Relaxed surfaces of NbTe2 (P63/mmc)

Miller indices refer to the conventional cell with roughly a = 3.7 Å, c = 13.8 Å. A slab's termination, or an adsorbate's site, needn't be the most stable one. Unless it was free, the lattice is the bulk crystal's, which may come from another functional.

A (0001) slab (2 Nb and 4 Te atoms, net moment 1.8 μB), relaxed in r2SCAN+rVV10:
6
Lattice="3.703 0 0 -1.8515 3.2069 0 0 0 25.451" pbc="T T F"
Te 0 2.138 7.374
Nb 1.852 1.069 9.205
Te 0 2.138 11.026
Te 1.852 1.069 14.425
Nb 0 2.138 16.246
Te 1.852 1.069 18.077
